Relaxed structures from a DFT study of HF adsorbed on AlN(0001), with three F for every four top Al atoms

They can include metastable forms and reference structures, such as a clean host or a free molecule. Learned potentials proposed many of the starting structures, and made any amorphous part.

A slab (Al48F10H10N48), relaxed in r2SCAN+rVV10 with the first 57 atoms held:
116
Lattice="10.7517 0 0 -5.3759 9.3113 0 0 0 28" pbc="T T F"
H 1.787 0.009 5
H -0.885 1.552 5
H 1.787 3.095 5
H 7.163 3.113 5
H 4.49 4.655 5
H 1.787 6.216 5
H 7.163 6.198 5
H -0.885 7.759 5
H 1.787 9.302 5
N 7.169 0.002 6.022
N 4.48 1.552 6.022
N 9.854 1.552 6.023
N 1.793 3.105 6.023
N 7.169 3.102 6.022
N -0.896 4.656 6.022
N 4.478 4.656 6.023
N -3.583 6.209 6.022
N 1.793 6.206 6.023
N -0.898 7.759 6.023
N 4.48 7.759 6.022
N -3.583 9.309 6.023
Al 3.621 0.064 6.586
Al 0.896 1.552 6.617
Al 6.199 1.552 6.586
Al 3.621 3.04 6.586
Al -1.755 3.167 6.586
Al 0.823 4.655 6.586
Al 6.272 4.656 6.617
Al -1.755 6.144 6.586
Al 3.621 6.271 6.586
Al 0.896 7.759 6.617
Al 6.199 7.759 6.586
Al 3.621 9.248 6.586
N 3.584 0 8.481
N 8.96 0 8.481
N 0.896 1.552 8.481
N 6.272 1.552 8.481
N -1.792 3.104 8.481
N 3.584 3.104 8.481
N 0.896 4.656 8.481
N 6.272 4.656 8.481
N -1.792 6.207 8.481
N 3.584 6.207 8.481
N -4.48 7.759 8.481
N 0.896 7.759 8.481
Al 1.792 0 9.069
Al 7.168 0 9.069
Al -0.896 1.552 9.069
Al 4.48 1.552 9.069
Al 1.792 3.104 9.069
Al 7.168 3.104 9.069
Al -0.896 4.656 9.069
Al 4.48 4.656 9.069
Al -3.584 6.207 9.069
Al 1.792 6.207 9.069
Al -0.896 7.759 9.069
Al 4.48 7.759 9.069
N 4.495 1.558 10.931
N 1.773 3.093 10.935
N 7.159 3.104 10.949
N -0.908 4.631 10.947
N 4.456 4.66 10.925
N -3.575 6.236 10.935
N -0.866 7.739 10.919
N 1.784 0.006 10.956
N 7.169 0.015 10.978
N 9.846 1.552 10.978
N 1.803 6.212 10.964
N 4.498 7.75 11.003
Al 3.567 3.095 11.515
Al 0.885 4.65 11.548
Al 6.258 4.676 11.47
Al -1.776 6.199 11.527
Al -1.768 9.298 11.472
Al 0.885 1.556 11.592
Al 6.264 1.571 11.625
Al 8.931 3.099 11.615
Al 3.59 6.197 11.612
Al -4.453 7.77 11.633
Al 0.91 7.766 11.582
Al 3.587 9.305 11.619
N 6.211 4.748 13.275
N -1.714 9.265 13.289
N 3.543 3.081 13.367
N 0.865 4.652 13.41
N -1.756 6.188 13.39
N 0.894 1.561 13.488
N 8.878 3.11 13.54
N 0.916 7.761 13.466
N 3.592 9.285 13.512
N 6.223 1.616 13.559
N 3.591 6.15 13.554
N -4.37 7.786 13.608
Al 1.959 0.107 14.034
Al 4.358 1.534 14.024
Al 4.513 4.538 13.982
Al -0.914 4.651 14.045
Al -3.51 6.115 14
Al 1.768 6.187 14.035
Al -0.895 7.748 13.99
Al 7.156 0.026 14.119
Al 9.836 1.549 14.119
Al 1.793 3.134 14.069
Al 7.025 3.296 14.145
Al 4.519 7.742 14.159
F 2.98 1.127 15.283
F 5.33 3.554 15.301
F 7.593 4.875 15.309
F -1.288 7.784 15.619
F 2.03 3.576 15.666
F 7.045 0.059 15.775
F -0.815 1.633 15.774
F -0.526 4.881 15.768
F 1.376 6.145 15.758
F 4.61 7.54 15.806
H 0.443 5.468 15.919

A slab (Al48F10H10N48), relaxed in r2SCAN+rVV10 with the first 57 atoms held:
116
Lattice="10.7517 0 0 -5.3759 9.3113 0 0 0 28" pbc="T T F"
H 1.787 0.009 5
H -0.885 1.552 5
H 1.787 3.095 5
H 7.163 3.113 5
H 4.49 4.655 5
H 1.787 6.216 5
H 7.163 6.198 5
H -0.885 7.759 5
H 1.787 9.302 5
N 7.169 0.002 6.022
N 4.48 1.552 6.022
N 9.854 1.552 6.023
N 1.793 3.105 6.023
N 7.169 3.102 6.022
N -0.896 4.656 6.022
N 4.478 4.656 6.023
N -3.583 6.209 6.022
N 1.793 6.206 6.023
N -0.898 7.759 6.023
N 4.48 7.759 6.022
N -3.583 9.309 6.023
Al 3.621 0.064 6.586
Al 0.896 1.552 6.617
Al 6.199 1.552 6.586
Al 3.621 3.04 6.586
Al -1.755 3.167 6.586
Al 0.823 4.655 6.586
Al 6.272 4.656 6.617
Al -1.755 6.144 6.586
Al 3.621 6.271 6.586
Al 0.896 7.759 6.617
Al 6.199 7.759 6.586
Al 3.621 9.248 6.586
N 3.584 0 8.481
N 8.96 0 8.481
N 0.896 1.552 8.481
N 6.272 1.552 8.481
N -1.792 3.104 8.481
N 3.584 3.104 8.481
N 0.896 4.656 8.481
N 6.272 4.656 8.481
N -1.792 6.207 8.481
N 3.584 6.207 8.481
N -4.48 7.759 8.481
N 0.896 7.759 8.481
Al 1.792 0 9.069
Al 7.168 0 9.069
Al -0.896 1.552 9.069
Al 4.48 1.552 9.069
Al 1.792 3.104 9.069
Al 7.168 3.104 9.069
Al -0.896 4.656 9.069
Al 4.48 4.656 9.069
Al -3.584 6.207 9.069
Al 1.792 6.207 9.069
Al -0.896 7.759 9.069
Al 4.48 7.759 9.069
N 4.499 1.572 10.908
N 1.765 3.083 10.923
N -0.925 4.653 10.927
N 4.491 4.671 10.931
N -0.876 7.743 10.948
N 1.798 0.017 10.959
N -0.886 1.541 10.978
N 7.158 3.096 10.951
N 1.808 6.21 10.968
N 7.155 6.226 10.953
N 4.493 7.764 10.982
N 1.774 9.292 10.99
Al 3.618 0.022 11.495
Al 3.573 3.111 11.469
Al 0.872 4.644 11.486
Al 0.905 1.546 11.629
Al 6.256 1.55 11.603
Al 8.946 3.098 11.557
Al 6.279 4.662 11.562
Al -1.809 6.205 11.554
Al 3.613 6.204 11.593
Al 0.892 7.731 11.633
Al -4.459 7.788 11.627
Al 3.574 9.303 11.598
N 3.722 0.07 13.306
N 3.524 3.138 13.283
N 0.825 4.624 13.317
N 8.931 3.098 13.434
N 6.285 4.662 13.428
N -1.821 6.2 13.429
N 6.234 1.557 13.508
N 3.644 6.171 13.516
N -4.416 7.845 13.54
N 3.556 9.306 13.489
N 0.919 1.566 13.595
N 0.878 7.648 13.609
Al 9.834 1.554 14.034
Al 1.831 3.204 14.008
Al 4.515 4.529 14.036
Al -0.918 4.659 13.991
Al 1.837 6.018 14.009
Al -1.011 7.778 14.005
Al 4.396 1.688 14.075
Al 7.136 3.112 14.063
Al -3.592 6.222 14.117
Al 4.515 7.779 14.115
Al 1.751 9.289 14.128
Al 2.051 0.045 14.159
F 2.972 1.418 15.294
F 4.956 3.287 15.301
F 2.326 4.566 15.268
F -2.204 8.113 15.339
F -0.68 4.7 15.648
F 6.97 5.899 15.74
F 6.956 0.031 15.786
F 9.558 1.739 15.763
F 7.576 2.909 15.805
F 4.432 7.789 15.776
H 8.515 2.381 15.934

A slab (Al48F10H10N48), relaxed in r2SCAN+rVV10 with the first 57 atoms held:
116
Lattice="10.7517 0 0 -5.3759 9.3113 0 0 0 28" pbc="T T F"
H 1.787 0.009 5
H -0.885 1.552 5
H 1.787 3.095 5
H 7.163 3.113 5
H 4.49 4.655 5
H 1.787 6.216 5
H 7.163 6.198 5
H -0.885 7.759 5
H 1.787 9.302 5
N 7.169 0.002 6.022
N 4.48 1.552 6.022
N 9.854 1.552 6.023
N 1.793 3.105 6.023
N 7.169 3.102 6.022
N -0.896 4.656 6.022
N 4.478 4.656 6.023
N -3.583 6.209 6.022
N 1.793 6.206 6.023
N -0.898 7.759 6.023
N 4.48 7.759 6.022
N -3.583 9.309 6.023
Al 3.621 0.064 6.586
Al 0.896 1.552 6.617
Al 6.199 1.552 6.586
Al 3.621 3.04 6.586
Al -1.755 3.167 6.586
Al 0.823 4.655 6.586
Al 6.272 4.656 6.617
Al -1.755 6.144 6.586
Al 3.621 6.271 6.586
Al 0.896 7.759 6.617
Al 6.199 7.759 6.586
Al 3.621 9.248 6.586
N 3.584 0 8.481
N 8.96 0 8.481
N 0.896 1.552 8.481
N 6.272 1.552 8.481
N -1.792 3.104 8.481
N 3.584 3.104 8.481
N 0.896 4.656 8.481
N 6.272 4.656 8.481
N -1.792 6.207 8.481
N 3.584 6.207 8.481
N -4.48 7.759 8.481
N 0.896 7.759 8.481
Al 1.792 0 9.069
Al 7.168 0 9.069
Al -0.896 1.552 9.069
Al 4.48 1.552 9.069
Al 1.792 3.104 9.069
Al 7.168 3.104 9.069
Al -0.896 4.656 9.069
Al 4.48 4.656 9.069
Al -3.584 6.207 9.069
Al 1.792 6.207 9.069
Al -0.896 7.759 9.069
Al 4.48 7.759 9.069
N 4.495 1.558 10.931
N 1.773 3.093 10.935
N 7.159 3.104 10.949
N -0.908 4.631 10.947
N 4.457 4.66 10.925
N -3.575 6.236 10.935
N -0.866 7.739 10.919
N 1.784 0.006 10.955
N 7.169 0.015 10.978
N 9.846 1.552 10.978
N 1.803 6.212 10.963
N 4.498 7.75 11.003
Al 3.567 3.095 11.515
Al 0.885 4.65 11.547
Al 6.259 4.676 11.47
Al -1.776 6.199 11.527
Al -1.768 9.298 11.472
Al 0.885 1.556 11.592
Al 6.263 1.571 11.624
Al 8.931 3.099 11.615
Al 3.59 6.196 11.611
Al -4.453 7.77 11.632
Al 0.91 7.766 11.581
Al 3.587 9.304 11.619
N 6.211 4.749 13.274
N -1.714 9.265 13.289
N 3.543 3.081 13.367
N 0.864 4.651 13.409
N -1.755 6.188 13.39
N 0.894 1.56 13.487
N 8.878 3.11 13.54
N 0.916 7.761 13.466
N 3.592 9.285 13.511
N 6.223 1.616 13.559
N 3.591 6.15 13.553
N -4.37 7.786 13.607
Al 1.959 0.107 14.034
Al 4.358 1.534 14.024
Al 4.513 4.538 13.982
Al -0.914 4.651 14.046
Al -3.509 6.115 14
Al 1.768 6.186 14.033
Al -0.895 7.748 13.99
Al 7.156 0.026 14.118
Al 9.836 1.548 14.119
Al 1.793 3.134 14.069
Al 7.024 3.296 14.145
Al 4.519 7.742 14.158
F 2.981 1.127 15.283
F 5.331 3.554 15.3
F 7.594 4.876 15.308
F -1.289 7.785 15.618
F 2.03 3.576 15.665
F 7.043 0.057 15.774
F -0.816 1.63 15.773
F -0.526 4.88 15.767
F 1.376 6.144 15.759
F 4.609 7.539 15.805
H 0.449 5.471 15.919

A slab (Al48F10H10N48), relaxed in r2SCAN+rVV10 with the first 57 atoms held:
116
Lattice="10.7517 0 0 -5.3759 9.3113 0 0 0 28" pbc="T T F"
H 1.787 0.009 5
H -0.885 1.552 5
H 1.787 3.095 5
H 7.163 3.113 5
H 4.49 4.655 5
H 1.787 6.216 5
H 7.163 6.198 5
H -0.885 7.759 5
H 1.787 9.302 5
N 7.169 0.002 6.022
N 4.48 1.552 6.022
N 9.854 1.552 6.023
N 1.793 3.105 6.023
N 7.169 3.102 6.022
N -0.896 4.656 6.022
N 4.478 4.656 6.023
N -3.583 6.209 6.022
N 1.793 6.206 6.023
N -0.898 7.759 6.023
N 4.48 7.759 6.022
N -3.583 9.309 6.023
Al 3.621 0.064 6.586
Al 0.896 1.552 6.617
Al 6.199 1.552 6.586
Al 3.621 3.04 6.586
Al -1.755 3.167 6.586
Al 0.823 4.655 6.586
Al 6.272 4.656 6.617
Al -1.755 6.144 6.586
Al 3.621 6.271 6.586
Al 0.896 7.759 6.617
Al 6.199 7.759 6.586
Al 3.621 9.248 6.586
N 3.584 0 8.481
N 8.96 0 8.481
N 0.896 1.552 8.481
N 6.272 1.552 8.481
N -1.792 3.104 8.481
N 3.584 3.104 8.481
N 0.896 4.656 8.481
N 6.272 4.656 8.481
N -1.792 6.207 8.481
N 3.584 6.207 8.481
N -4.48 7.759 8.481
N 0.896 7.759 8.481
Al 1.792 0 9.069
Al 7.168 0 9.069
Al -0.896 1.552 9.069
Al 4.48 1.552 9.069
Al 1.792 3.104 9.069
Al 7.168 3.104 9.069
Al -0.896 4.656 9.069
Al 4.48 4.656 9.069
Al -3.584 6.207 9.069
Al 1.792 6.207 9.069
Al -0.896 7.759 9.069
Al 4.48 7.759 9.069
N 4.492 1.569 10.943
N 1.775 3.09 10.94
N -0.897 4.636 10.941
N 4.454 4.661 10.925
N -3.577 6.223 10.943
N -0.875 7.736 10.925
N 7.156 0.018 10.986
N 9.852 1.539 10.963
N 7.162 3.105 10.952
N 1.797 6.222 10.957
N 4.503 7.761 10.987
N -3.585 9.309 10.951
Al 3.564 3.108 11.538
Al 0.898 4.657 11.548
Al 6.249 4.672 11.488
Al -1.778 6.191 11.537
Al -1.767 9.3 11.478
Al 0.889 1.54 11.578
Al 6.261 1.578 11.63
Al 8.954 3.092 11.57
Al 3.589 6.213 11.594
Al -4.452 7.762 11.63
Al 0.897 7.766 11.601
Al 3.578 9.301 11.612
N 6.2 4.711 13.305
N -1.708 9.278 13.296
N 3.522 3.111 13.411
N 0.894 4.648 13.41
N -1.756 6.155 13.409
N 0.895 1.522 13.471
N 8.937 3.087 13.464
N 3.598 6.202 13.485
N 0.88 7.769 13.492
N 3.567 9.285 13.503
N 6.219 1.657 13.595
N -4.362 7.764 13.594
Al 1.965 0.073 14.048
Al 4.345 1.551 14.022
Al 1.762 3.1 14.032
Al 7.15 3.289 14.044
Al -0.882 4.625 14.027
Al 4.474 4.623 14.02
Al -3.516 6.09 14.029
Al -0.929 7.738 14.018
Al 7.139 0.023 14.147
Al 9.838 1.522 14.09
Al 1.793 6.209 14.072
Al 4.514 7.746 14.143
F 2.966 1.196 15.278
F 7.621 4.71 15.28
F 4.842 4.085 15.579
F -1.627 7.792 15.561
F -0.862 1.625 15.745
F 1.739 6.112 15.726
F 6.964 0.099 15.793
F 1.454 3.339 15.759
F -0.523 4.484 15.756
F 4.664 7.638 15.79
H 0.489 3.95 15.915
